Relaxed structures: Pna21 BeSiN2(010) on P-3m1 CaMg2N2(10-11)

3 cells of BeSiN2(010) on 3 of CaMg2N2(10-11), with [10-1] along [2-1-1-3]; the film is strained by +2.9% and −0.1% in the plane and −0.4% along its normal. The learned potential PET-MAD placed the film on the substrate, for up to three pairs of terminations. DFT then relaxed up to 6 Å on each side of the interface, with the rest of the substrate held and the rest of the film rigid, and the same atoms of each slab alone.

The interface (36 Be, 21 Ca, 42 Mg, 114 N and 36 Si atoms), relaxed in r2SCAN+rVV10:
249
Lattice="1.7616 6.768 0 -10.5694 0 0 0 0 48" pbc="T T F"
Mg -7.05 2.345 6.533
Mg -3.527 2.345 6.533
Mg -0.004 2.345 6.533
N -8.81 3.3 7.069
N -5.287 3.3 7.069
N -1.764 3.3 7.069
Ca -7.042 5.347 7.171
Ca -3.519 5.347 7.171
Ca 0.004 5.347 7.171
N -7.049 0.382 7.504
N -3.526 0.382 7.504
N -0.003 0.382 7.504
Mg -8.812 1.321 8.162
Mg -5.288 1.321 8.162
Mg -1.765 1.321 8.162
Mg -8.808 3.795 9.117
Mg -5.285 3.795 9.117
Mg -1.762 3.795 9.117
N -7.046 4.746 9.784
N -3.523 4.746 9.784
N 0 4.746 9.784
Ca -8.809 6.635 9.986
Ca -5.285 6.635 9.986
Ca -1.762 6.635 9.986
N -8.808 1.786 10.198
N -5.285 1.786 10.198
N -1.762 1.786 10.198
Mg -7.047 2.745 10.817
Mg -3.524 2.745 10.817
Mg 0 2.745 10.817
Mg -7.046 5.176 11.863
Mg -3.523 5.176 11.863
Mg 0 5.176 11.863
N -8.808 6.132 12.52
N -5.285 6.132 12.52
N -1.762 6.132 12.52
Ca -8.808 1.266 12.699
Ca -5.285 1.266 12.699
Ca -1.762 1.266 12.699
N -7.046 3.167 12.878
N -3.523 3.167 12.878
N 0 3.167 12.878
Mg -8.808 4.124 13.534
Mg -5.285 4.124 13.534
Mg -1.762 4.124 13.534
Mg -8.808 6.551 14.587
Mg -5.285 6.551 14.587
Mg -1.762 6.551 14.587
N -8.808 0.74 15.243
N -5.285 0.74 15.243
N -1.762 0.74 15.243
Ca -7.046 2.641 15.422
Ca -3.523 2.641 15.422
Ca 0 2.641 15.422
N -8.808 4.543 15.601
N -5.285 4.543 15.601
N -1.762 4.543 15.601
Mg -7.046 5.5 16.257
Mg -3.523 5.5 16.257
Mg 0 5.5 16.257
Mg -8.808 1.159 17.31
Mg -5.285 1.159 17.31
Mg -1.762 1.159 17.31
N -7.046 2.115 17.966
N -3.523 2.115 17.966
N 0 2.115 17.966
Ca -8.808 4.017 18.146
Ca -5.285 4.017 18.146
Ca -1.762 4.017 18.146
N -7.046 5.918 18.325
N -3.523 5.918 18.325
N 0 5.918 18.325
Mg -7.046 0.107 18.981
Mg -3.523 0.107 18.981
Mg 0 0.107 18.981
Mg -3.504 2.541 20.034
Mg 0.012 2.51 20.041
Mg -7.072 2.492 20.092
N -5.286 3.439 20.638
N -1.694 3.541 20.631
Ca -0.026 5.481 20.706
N -8.886 3.451 20.769
Ca -7.06 5.322 20.878
Ca -3.485 5.412 20.853
N -3.477 0.562 21.033
N -7.05 0.537 21.099
N -0.01 0.454 21.059
Mg -5.247 1.435 21.747
Mg -1.736 1.502 21.724
Mg -8.821 1.345 21.836
Mg -5.226 3.881 22.658
Mg -8.941 4.016 22.745
Mg -1.571 4.027 22.663
N -3.443 5.021 23.105
N -7.124 4.597 23.226
N -1.569 2.001 23.675
Ca -5.338 6.327 23.657
Ca 1.609 6.605 23.668
Ca -3.515 0.158 23.841
N -4.979 2.325 23.936
N -0.15 4.981 23.85
N -8.759 1.253 24.168
Mg -3.175 3.37 24.28
Mg -7.058 2.712 24.36
Mg 0.184 2.473 24.53
Si -0.469 4.695 25.685
Si -8.763 0.325 25.818
Si -4.797 2.213 25.767
N -3.419 1.273 25.913
N -2.038 3.907 25.886
N -5.761 5.928 25.888
N -8.521 6.239 25.918
N -6.352 1.6 26.029
Be -2.023 2.112 26.001
N 0.818 3.623 25.991
Be -8.447 4.558 26.142
Be -4.464 6.72 26.272
N -4.597 3.53 27.038
Be -5.87 4.793 27.148
N -0.458 5.819 27.101
Be -3.516 0.247 27.224
Si -3.056 4.387 27.201
Si 1.057 6.692 27.244
N -8.731 1.34 27.278
N -0.967 1.658 27.264
Be 0.603 2.571 27.298
N -7.408 3.921 27.32
N -3.324 6.133 27.319
Si -7.213 2.175 27.383
Be -0.616 4.772 28.641
Be -8.842 0.27 28.69
N -3.401 1.281 28.721
N -6.264 1.638 28.741
Si -1.888 2.164 28.689
Be -4.711 2.506 28.661
N 0.704 3.567 28.75
N -2.181 3.894 28.656
Si -8.346 4.442 28.732
N -5.749 5.803 28.729
N -8.639 6.167 28.686
Si -4.227 6.657 28.749
Si -3.523 0.267 30.13
N -8.733 1.315 30.148
N -0.973 1.704 30.1
Si 0.577 2.526 30.135
N -4.617 3.563 30.124
N -7.428 3.96 30.122
Be -3.04 4.393 30.115
Si -5.875 4.779 30.124
N -0.511 5.819 30.127
N -3.307 6.202 30.134
Be 1.059 6.66 30.122
Be -7.154 2.143 30.155
Si -8.814 0.268 31.548
N -3.448 1.312 31.533
Be -1.867 2.143 31.549
Si -4.704 2.524 31.548
N 0.662 3.568 31.533
Be -8.326 4.399 31.549
Si -0.593 4.78 31.548
N -5.797 5.824 31.533
Be -4.216 6.655 31.549
N -6.253 1.705 31.57
N -2.143 3.961 31.57
N -8.602 6.217 31.57
Be -3.543 0.273 32.979
N -8.684 1.289 32.961
N -0.984 1.641 33.001
Si -7.165 2.16 32.982
Be 0.567 2.529 32.979
N -4.574 3.545 32.961
N -7.443 3.897 33.001
Si -3.055 4.416 32.982
Be -5.892 4.785 32.979
N -0.463 5.801 32.961
N -3.332 6.153 33.001
Si 1.056 6.672 32.982
Be -8.825 0.276 34.41
N -3.403 1.288 34.426
N -6.264 1.642 34.388
Si -1.883 2.159 34.406
Be -4.715 2.533 34.41
N 0.708 3.544 34.426
N -2.154 3.898 34.388
Si -8.342 4.415 34.406
Be -0.605 4.788 34.41
N -5.751 5.8 34.426
N -8.613 6.154 34.388
Si -4.231 6.671 34.406
Si -3.531 0.271 35.843
N -0.968 1.705 35.816
Be -7.153 2.144 35.839
Si 0.579 2.527 35.843
N -7.428 3.961 35.816
Be -3.043 4.4 35.839
Si -5.88 4.783 35.843
N -3.317 6.217 35.816
Be 1.068 6.656 35.839
N -8.735 1.311 35.86
N -4.624 3.567 35.86
N -0.514 5.823 35.86
N -3.448 1.312 37.248
N 0.662 3.568 37.248
N -5.797 5.824 37.248
Si -8.814 0.268 37.263
N -6.252 1.703 37.28
Be -1.867 2.143 37.263
Si -4.704 2.524 37.263
N -2.141 3.959 37.28
Be -8.326 4.399 37.263
Si -0.593 4.78 37.263
N -8.6 6.215 37.28
Be -4.216 6.655 37.263
Be -3.546 0.265 38.637
Be 0.565 2.521 38.637
Be -5.894 4.777 38.637
N -8.684 1.295 38.662
N -0.989 1.647 38.701
Si -7.163 2.163 38.683
N -4.574 3.551 38.662
N -7.448 3.903 38.701
Si -3.052 4.419 38.683
N -0.463 5.807 38.662
N -3.338 6.159 38.701
Si 1.058 6.675 38.683
N -6.25 1.644 40.106
Si -1.876 2.171 40.142
N -2.139 3.9 40.106
Si -8.335 4.427 40.142
N -8.599 6.156 40.106
Si -4.224 6.683 40.142
Be -8.794 0.245 40.213
N -3.4 1.307 40.169
Be -4.683 2.501 40.213
N 0.71 3.563 40.169
Be -0.573 4.757 40.213
N -5.749 5.819 40.169
Be -7.315 2.222 41.325
Si -9.935 2.253 41.277
Si -5.825 4.509 41.277
Be -3.205 4.478 41.325
Be 0.906 6.734 41.325
Si -1.715 6.765 41.277
N -8.616 1.335 41.527
N -0.901 1.643 41.46
N -4.505 3.591 41.527
N -7.36 3.899 41.46
N -0.395 5.847 41.527
N -3.25 6.155 41.46

The strained slab of Pna21 BeSiN2(010) alone (36 Be, 72 N and 36 Si atoms), relaxed in r2SCAN+rVV10:
144
Lattice="1.7616 6.768 0 -10.5694 0 0 0 0 28.8" pbc="T T F"
N -3.335 1.333 6.555
N -6.188 1.639 6.625
N 0.775 3.589 6.555
N -2.078 3.895 6.625
N -5.684 5.845 6.555
N -8.537 6.151 6.625
Be -2.025 2.209 6.748
Be -8.484 4.465 6.748
Be -4.373 6.721 6.748
Si -4.654 2.254 6.799
Si -0.544 4.51 6.799
Si -7.003 6.766 6.799
Be -3.512 0.241 7.875
N -8.688 1.305 7.918
Si -7.158 2.165 7.944
Be 0.599 2.497 7.876
N -4.578 3.561 7.918
Si -3.047 4.421 7.944
Be -5.86 4.753 7.875
N -0.468 5.817 7.918
Si 1.063 6.677 7.944
N -0.962 1.64 7.982
N -7.421 3.896 7.982
N -3.311 6.152 7.982
Be -8.828 0.258 9.439
N -3.401 1.289 9.426
N -6.273 1.641 9.389
Si -1.877 2.156 9.404
Be -4.718 2.515 9.439
N 0.709 3.545 9.427
N -2.163 3.897 9.389
Si -8.336 4.412 9.404
Be -0.608 4.771 9.439
N -5.75 5.801 9.427
N -8.622 6.153 9.389
Si -4.225 6.668 9.404
Si -3.528 0.265 10.827
N -8.726 1.307 10.845
N -0.965 1.694 10.812
Be -7.15 2.14 10.827
Si 0.583 2.521 10.827
N -4.616 3.563 10.845
N -7.424 3.95 10.812
Be -3.039 4.396 10.828
Si -5.876 4.777 10.827
N -0.506 5.819 10.845
N -3.314 6.207 10.812
Be 1.071 6.652 10.828
N -3.445 1.305 12.235
N 0.665 3.561 12.235
N -5.794 5.817 12.235
Si -8.811 0.261 12.25
N -6.25 1.698 12.272
Be -1.864 2.136 12.251
Si -4.701 2.517 12.25
N -2.14 3.954 12.272
Be -8.323 4.392 12.251
Si -0.591 4.773 12.25
N -8.599 6.21 12.272
Be -4.213 6.648 12.251
Be -3.54 0.266 13.681
N -8.681 1.282 13.663
N -0.981 1.634 13.703
Si -7.162 2.153 13.684
Be 0.57 2.522 13.681
N -4.571 3.538 13.663
N -7.44 3.89 13.703
Si -3.052 4.409 13.684
Be -5.889 4.778 13.681
N -0.461 5.794 13.663
N -3.329 6.146 13.703
Si 1.059 6.665 13.684
Be -8.823 0.269 15.113
N -3.4 1.281 15.128
N -6.261 1.635 15.09
Si -1.88 2.152 15.108
Be -4.712 2.526 15.113
N 0.711 3.537 15.128
N -2.151 3.891 15.09
Si -8.339 4.408 15.108
Be -0.602 4.781 15.113
N -5.749 5.793 15.128
N -8.61 6.147 15.09
Si -4.228 6.664 15.108
Si -3.528 0.264 16.545
N -0.966 1.698 16.518
Be -7.15 2.137 16.541
Si 0.582 2.52 16.545
N -7.425 3.954 16.518
Be -3.04 4.393 16.541
Si -5.877 4.776 16.545
N -3.314 6.21 16.518
Be 1.071 6.649 16.541
N -8.732 1.304 16.562
N -4.622 3.56 16.562
N -0.511 5.816 16.562
Si -8.811 0.261 17.965
N -3.445 1.305 17.95
N -6.249 1.696 17.982
Be -1.864 2.136 17.966
Si -4.701 2.517 17.965
N 0.665 3.561 17.95
N -2.139 3.952 17.982
Be -8.323 4.392 17.966
Si -0.591 4.773 17.965
N -5.794 5.817 17.95
N -8.598 6.208 17.982
Be -4.213 6.648 17.966
Be -3.543 0.258 19.339
Be 0.568 2.514 19.339
Be -5.892 4.77 19.339
N -8.681 1.288 19.364
N -0.986 1.64 19.403
Si -7.16 2.156 19.385
N -4.571 3.544 19.364
N -7.445 3.896 19.403
Si -3.05 4.412 19.385
N -0.46 5.8 19.364
N -3.335 6.152 19.403
Si 1.061 6.668 19.385
N -6.247 1.637 20.808
Si -1.873 2.164 20.845
N -2.137 3.893 20.808
Si -8.332 4.42 20.845
N -8.596 6.149 20.808
Si -4.221 6.676 20.845
Be -8.791 0.238 20.915
N -3.397 1.3 20.871
Be -4.681 2.494 20.915
N 0.713 3.556 20.871
Be -0.57 4.75 20.915
N -5.746 5.812 20.871
Si -9.933 2.246 21.979
Be -7.312 2.215 22.027
Si -5.822 4.502 21.979
Be -3.202 4.471 22.027
Be 0.908 6.727 22.027
Si -1.712 6.758 21.979
N -8.613 1.328 22.229
N -0.898 1.636 22.162
N -4.503 3.584 22.229
N -7.357 3.892 22.162
N -0.392 5.84 22.229
N -3.247 6.148 22.162

The interface (36 Be, 21 Ca, 42 Mg, 114 N and 36 Si atoms), relaxed in r2SCAN+rVV10:
249
Lattice="1.7616 6.768 0 -10.5694 0 0 0 0 50.4" pbc="T T F"
Mg -7.05 2.345 7.609
Mg -3.527 2.345 7.609
Mg -0.004 2.345 7.609
N -8.81 3.3 8.144
N -5.287 3.3 8.144
N -1.764 3.3 8.144
Ca -7.042 5.347 8.247
Ca -3.519 5.347 8.247
Ca 0.004 5.347 8.247
N -7.049 0.382 8.579
N -3.526 0.382 8.579
N -0.003 0.382 8.579
Mg -8.812 1.321 9.238
Mg -5.288 1.321 9.238
Mg -1.765 1.321 9.238
Mg -8.808 3.795 10.193
Mg -5.285 3.795 10.193
Mg -1.762 3.795 10.193
N -7.046 4.746 10.859
N -3.523 4.746 10.859
N 0 4.746 10.859
Ca -8.809 6.635 11.061
Ca -5.285 6.635 11.061
Ca -1.762 6.635 11.061
N -8.808 1.786 11.273
N -5.285 1.786 11.273
N -1.762 1.786 11.273
Mg -7.047 2.745 11.893
Mg -3.524 2.745 11.893
Mg 0 2.745 11.893
Mg -7.046 5.176 12.939
Mg -3.523 5.176 12.939
Mg 0 5.176 12.939
N -8.808 6.132 13.595
N -5.285 6.132 13.595
N -1.762 6.132 13.595
Ca -8.808 1.266 13.774
Ca -5.285 1.266 13.774
Ca -1.762 1.266 13.774
N -7.046 3.167 13.953
N -3.523 3.167 13.953
N 0 3.167 13.953
Mg -8.808 4.124 14.61
Mg -5.285 4.124 14.61
Mg -1.762 4.124 14.61
Mg -8.808 6.551 15.663
Mg -5.285 6.551 15.663
Mg -1.762 6.551 15.663
N -8.808 0.74 16.319
N -5.285 0.74 16.319
N -1.762 0.74 16.319
Ca -7.046 2.641 16.498
Ca -3.523 2.641 16.498
Ca 0 2.641 16.498
N -8.808 4.543 16.677
N -5.285 4.543 16.677
N -1.762 4.543 16.677
Mg -7.046 5.5 17.333
Mg -3.523 5.5 17.333
Mg 0 5.5 17.333
Mg -8.808 1.159 18.386
Mg -5.285 1.159 18.386
Mg -1.762 1.159 18.386
N -7.046 2.115 19.042
N -3.523 2.115 19.042
N 0 2.115 19.042
Ca -8.808 4.017 19.221
Ca -5.285 4.017 19.221
Ca -1.762 4.017 19.221
N -7.046 5.918 19.4
N -3.523 5.918 19.4
N 0 5.918 19.4
Mg -7.046 0.107 20.057
Mg -3.523 0.107 20.057
Mg 0 0.107 20.057
Mg -7.166 2.514 21.117
Mg -3.444 2.531 21.116
Mg 0.022 2.521 21.146
N -8.839 3.572 21.644
N -5.277 3.391 21.749
N -1.736 3.525 21.738
Ca -6.981 5.327 21.923
Ca -3.556 5.388 21.947
Ca 0.006 5.502 21.892
N -7.108 0.536 22.104
N -0.019 0.53 22.172
N -3.491 0.592 22.161
Mg -5.329 1.4 22.517
Mg -8.833 1.221 23.031
Mg -1.716 1.534 22.959
Mg -8.827 4.005 23.589
Mg -1.713 4.162 23.686
Mg -5.121 3.815 23.824
N -7.059 4.561 24.289
N -3.484 5.076 24.26
N 0.056 4.796 24.392
Ca -3.739 0.363 24.905
Ca 1.603 6.484 24.901
N -1.694 1.974 25.079
N -8.789 1.293 25.219
Ca -5.543 6.13 25.15
Mg -7.104 2.641 25.315
N -4.922 2.533 25.485
Mg 0.031 3.022 25.474
Mg -3.09 3.455 25.665
Be -1.556 1.224 26.878
Si -9.311 1.153 27.003
N -0.203 0.26 27.114
Si -5.338 3.18 27.084
N -3.055 0.436 27.186
N -2.554 4.653 27.224
N -5.342 4.968 27.216
N -6.883 2.563 27.31
N -9.57 2.881 27.263
Si -1.192 5.554 27.445
Be -3.862 5.589 27.511
Be -8.095 3.538 27.556
N -8.363 0.525 28.403
Si -3.999 1.031 28.54
Be -6.897 1.428 28.523
N -4.282 2.735 28.458
Si -6.337 5.563 28.522
Be 1.436 6.025 28.499
N -5.517 0.142 28.574
N -1.44 2.456 28.6
Si 0.075 3.295 28.634
Be -2.73 3.592 28.572
N -7.888 4.756 28.644
N -0.104 5.042 28.603
N -0.277 0.228 30.023
N -3.105 0.595 29.986
Be -9.284 1.048 29.972
Si -1.548 1.42 29.992
N -6.748 2.47 30.046
N -9.545 2.851 30.023
Be -5.184 3.29 29.979
N -2.643 4.722 30.044
N -5.458 5.123 29.987
Si -3.907 5.932 30.042
Si -7.997 3.695 30.053
Be -1.073 5.576 30.068
N -5.573 0.22 31.42
N -8.384 0.602 31.436
Be -3.998 1.053 31.431
Si -6.837 1.428 31.433
N -1.465 2.461 31.413
N -4.276 2.858 31.437
Be 0.114 3.289 31.447
Si -2.723 3.671 31.436
N -7.921 4.736 31.44
Be -6.348 5.564 31.432
Si 1.393 5.951 31.423
N -0.158 5.119 31.452
N -0.243 0.19 32.841
N -6.702 2.446 32.841
N -2.592 4.702 32.841
N -3.112 0.542 32.881
Si -9.293 1.062 32.863
Be -1.561 1.43 32.86
N -9.571 2.798 32.881
Si -5.183 3.318 32.863
Be -8.02 3.686 32.86
N -5.461 5.054 32.881
Si -1.073 5.574 32.863
Be -3.91 5.942 32.86
N -5.531 0.189 34.307
N -8.392 0.544 34.268
Si -4.011 1.06 34.286
Be -6.844 1.434 34.291
N -1.421 2.445 34.307
N -4.282 2.8 34.268
Si 0.099 3.316 34.286
Be -2.733 3.69 34.291
N -7.88 4.701 34.307
N -0.172 5.056 34.268
Si -6.36 5.572 34.286
Be 1.377 5.946 34.291
N -0.294 0.212 35.741
N -3.097 0.607 35.697
Be -9.281 1.045 35.72
Si -1.549 1.428 35.723
N -6.753 2.468 35.741
N -9.556 2.863 35.697
Be -5.171 3.301 35.72
Si -8.008 3.684 35.723
N -2.643 4.724 35.741
N -5.446 5.119 35.697
Be -1.061 5.557 35.72
Si -3.898 5.94 35.723
N -5.577 0.213 37.129
Be -3.995 1.044 37.144
Si -6.832 1.425 37.144
N -1.466 2.469 37.129
Be 0.115 3.3 37.144
Si -2.722 3.681 37.144
N -7.925 4.725 37.129
Be -6.344 5.556 37.144
Si 1.389 5.937 37.144
N -8.382 0.606 37.166
N -4.271 2.862 37.166
N -0.161 5.118 37.166
N -0.243 0.19 38.556
N -3.105 0.539 38.591
Si -9.293 1.062 38.578
Be -1.561 1.43 38.575
N -6.702 2.446 38.556
N -9.565 2.795 38.591
Si -5.183 3.318 38.578
Be -8.02 3.686 38.575
N -2.592 4.702 38.556
N -5.454 5.051 38.591
Si -1.073 5.574 38.578
Be -3.91 5.942 38.575
Be -6.848 1.415 39.947
Be -2.737 3.671 39.947
Be 1.373 5.927 39.947
N -5.526 0.183 40.006
N -8.387 0.546 39.97
Si -4.006 1.067 39.983
N -1.416 2.439 40.006
N -4.277 2.802 39.97
Si 0.105 3.323 39.983
N -7.875 4.695 40.006
N -0.166 5.058 39.97
Si -6.354 5.579 39.983
N -3.097 0.628 41.422
N -9.556 2.884 41.422
N -5.446 5.14 41.422
N -0.282 0.252 41.487
Be -9.298 1.082 41.524
Si -1.543 1.435 41.455
N -6.741 2.508 41.487
Be -5.188 3.338 41.524
Si -8.002 3.691 41.455
N -2.631 4.764 41.487
Be -1.077 5.594 41.524
Si -3.892 5.947 41.455
Si -6.895 1.221 42.605
Be -4.183 1.226 42.62
Si -2.784 3.477 42.605
Be -0.073 3.482 42.62
Be -6.532 5.738 42.62
Si 1.326 5.733 42.605
N -5.51 0.298 42.767
N -8.369 0.575 42.831
N -1.4 2.554 42.767
N -4.259 2.831 42.831
N -7.859 4.81 42.767
N -0.149 5.087 42.831

The strained slab of Pna21 BeSiN2(010) alone (36 Be, 72 N and 36 Si atoms), relaxed in r2SCAN+rVV10:
144
Lattice="1.7616 6.768 0 -10.5694 0 0 0 0 28.8" pbc="T T F"
N -0.246 0.218 6.559
N -3.021 0.534 6.625
N -6.705 2.474 6.559
N -9.48 2.79 6.625
N -2.595 4.73 6.559
N -5.369 5.046 6.625
Si -9.482 1.12 6.779
Be -1.53 1.178 6.763
Be -7.989 3.434 6.763
Si -5.371 3.376 6.779
Si -1.261 5.632 6.779
Be -3.879 5.69 6.763
N -8.347 0.53 7.917
Si -3.999 1.059 7.944
Be -6.816 1.395 7.86
N -4.237 2.786 7.917
Si 0.111 3.315 7.944
Be -2.705 3.651 7.86
N -0.127 5.042 7.917
Si -6.348 5.571 7.944
Be 1.405 5.907 7.86
N -5.52 0.181 7.975
N -1.41 2.437 7.976
N -7.869 4.693 7.976
N -0.278 0.228 9.431
N -3.103 0.617 9.399
Be -9.29 1.067 9.441
Si -1.544 1.432 9.418
N -6.737 2.484 9.431
N -9.563 2.873 9.399
Be -5.179 3.323 9.44
Si -8.003 3.688 9.418
N -2.626 4.741 9.431
N -5.452 5.129 9.399
Be -1.069 5.579 9.441
Si -3.893 5.945 9.418
N -5.571 0.227 10.814
N -8.378 0.616 10.845
Be -3.996 1.058 10.831
Si -6.827 1.44 10.822
N -1.46 2.483 10.814
N -4.268 2.872 10.844
Be 0.114 3.314 10.831
Si -2.717 3.696 10.822
N -7.919 4.739 10.814
N -0.158 5.128 10.845
Be -6.345 5.57 10.831
Si 1.394 5.952 10.822
N -0.241 0.202 12.238
N -6.7 2.458 12.238
N -2.59 4.714 12.238
N -3.11 0.554 12.278
Si -9.292 1.073 12.259
Be -1.559 1.442 12.256
N -9.569 2.81 12.278
Si -5.181 3.329 12.259
Be -8.018 3.698 12.256
N -5.459 5.066 12.278
Si -1.071 5.585 12.259
Be -3.908 5.954 12.256
N -5.529 0.201 13.703
N -8.39 0.555 13.665
Si -4.009 1.072 13.683
Be -6.842 1.446 13.687
N -1.419 2.457 13.703
N -4.28 2.812 13.665
Si 0.101 3.328 13.683
Be -2.731 3.701 13.687
N -7.878 4.713 13.703
N -0.17 5.067 13.665
Si -6.358 5.584 13.683
Be 1.379 5.957 13.687
N -0.292 0.224 15.137
N -3.095 0.618 15.093
Be -9.28 1.057 15.116
Si -1.547 1.44 15.12
N -6.751 2.48 15.137
N -9.554 2.874 15.093
Be -5.169 3.313 15.116
Si -8.006 3.696 15.12
N -2.641 4.736 15.137
N -5.444 5.13 15.093
Be -1.059 5.569 15.116
Si -3.896 5.952 15.12
N -5.575 0.225 16.525
Be -3.994 1.056 16.54
Si -6.83 1.437 16.54
N -1.464 2.481 16.525
Be 0.117 3.312 16.54
Si -2.72 3.693 16.54
N -7.923 4.737 16.525
Be -6.342 5.568 16.54
Si 1.39 5.949 16.54
N -8.38 0.618 16.562
N -4.269 2.874 16.562
N -0.159 5.13 16.562
N -0.241 0.202 17.953
N -3.103 0.551 17.987
Si -9.292 1.073 17.974
Be -1.559 1.442 17.971
N -6.7 2.458 17.953
N -9.563 2.807 17.987
Si -5.181 3.329 17.974
Be -8.018 3.698 17.971
N -2.59 4.714 17.953
N -5.452 5.063 17.987
Si -1.071 5.585 17.974
Be -3.908 5.954 17.971
Be -6.846 1.427 19.343
Be -2.736 3.683 19.343
Be 1.375 5.939 19.343
N -5.524 0.195 19.402
N -8.385 0.558 19.366
Si -4.004 1.079 19.379
N -1.414 2.45 19.402
N -4.275 2.814 19.366
Si 0.107 3.335 19.379
N -7.873 4.706 19.402
N -0.165 5.07 19.366
Si -6.352 5.591 19.379
N -3.095 0.639 20.818
N -9.555 2.895 20.818
N -5.444 5.152 20.818
N -0.28 0.264 20.883
Be -9.296 1.094 20.92
Si -1.541 1.447 20.852
N -6.739 2.52 20.883
Be -5.186 3.35 20.92
Si -8.001 3.703 20.852
N -2.629 4.776 20.883
Be -1.075 5.606 20.92
Si -3.89 5.959 20.852
Si -6.893 1.233 22.001
Be -4.181 1.238 22.016
Si -2.782 3.489 22.001
Be -0.071 3.494 22.016
Be -6.53 5.75 22.016
Si 1.328 5.745 22.001
N -5.508 0.31 22.163
N -8.367 0.587 22.227
N -1.398 2.566 22.163
N -4.257 2.843 22.227
N -7.857 4.822 22.163
N -0.147 5.099 22.227
